Relaxed structures from a DFT study of gaseous c-C5H10; name: cyclopentane

They can include metastable forms and fragments. An ion may have rearranged or come apart. Learned potentials proposed many of the starting structures.

The neutral form of the molecule with SMILES C1CCCC1 (5 C and 10 H atoms, singlet), relaxed in ωB97X-D3(BJ):
15
pbc="F F F"
C -1.164 -0.565 -0.097
C 0.221 -1.266 -0.16
C 1.261 -0.13 -0.21
C 0.567 1.035 0.504
C -0.867 0.95 -0.032
H -1.799 -0.817 -0.96
H -1.717 -0.887 0.8
H 0.31 -1.947 -1.021
H 0.378 -1.879 0.742
H 2.226 -0.411 0.241
H 1.463 0.155 -1.257
H 0.574 0.863 1.595
H 1.045 2.01 0.321
H -1.596 1.504 0.581
H -0.9 1.386 -1.045

The cation of the molecule with SMILES C1CCCC1 (5 C and 10 H atoms, charge +1, doublet), relaxed in ωB97X-D3(BJ):
15
pbc="F F F"
C -0.959 -0.748 -0.198
C -1.087 0.75 0.149
C 0.181 1.413 -0.242
C 1.426 -0.235 -0.039
C 0.392 -1.208 0.393
H -0.968 -0.891 -1.291
H -1.792 -1.325 0.226
H -1.292 0.89 1.22
H -1.907 1.22 -0.429
H 0.397 1.55 -1.31
H 0.703 2.096 0.441
H 1.755 -0.245 -1.087
H 2.135 0.201 0.678
H 0.341 -1.265 1.489
H 0.674 -2.203 -0.001

The neutral form of the molecule with SMILES [CH]1CCCC1 (5 C and 9 H atoms, doublet), relaxed in ωB97X-D3(BJ):
14
pbc="F F F"
C -0.028 1.287 -0.357
C 1.185 0.41 -0.45
C 0.623 -1.005 -0.216
C -0.583 -0.776 0.709
C -1.206 0.535 0.189
H -0.052 2.34 -0.649
H 1.723 0.509 -1.41
H 1.923 0.67 0.338
H 0.277 -1.427 -1.175
H 1.363 -1.704 0.204
H -0.232 -0.631 1.745
H -1.29 -1.621 0.717
H -1.757 1.091 0.968
H -1.946 0.322 -0.611

The cation of the molecule with SMILES [CH]1CCCC1 (5 C and 9 H atoms, charge +1, singlet), relaxed in ωB97X-D3(BJ):
14
pbc="F F F"
C -0.347 1.244 -0.045
C 0.872 0.718 -0.612
C 0.741 -0.815 -0.554
C -0.224 -1.04 0.624
C -1.129 0.204 0.578
H -0.643 2.303 -0.085
H 1.257 1.22 -1.513
H 1.548 1.077 0.22
H 0.303 -1.17 -1.501
H 1.711 -1.314 -0.429
H 0.316 -1.051 1.585
H -0.793 -1.976 0.553
H -1.741 0.494 1.446
H -1.872 0.106 -0.269

The anion of the molecule with SMILES [CH]1CCCC1 (5 C and 9 H atoms, charge -1, singlet), relaxed in ωB97X-D3(BJ):
14
pbc="F F F"
C 0.235 1.36 0.217
C 1.059 0.395 -0.621
C 0.74 -0.978 0.016
C -0.698 -0.82 0.587
C -1.099 0.631 0.235
H 0.169 2.375 -0.23
H 0.738 0.335 -1.707
H 2.148 0.597 -0.639
H 0.81 -1.812 -0.71
H 1.454 -1.188 0.83
H -0.69 -0.951 1.682
H -1.397 -1.571 0.168
H -1.848 1.034 0.945
H -1.619 0.592 -0.773
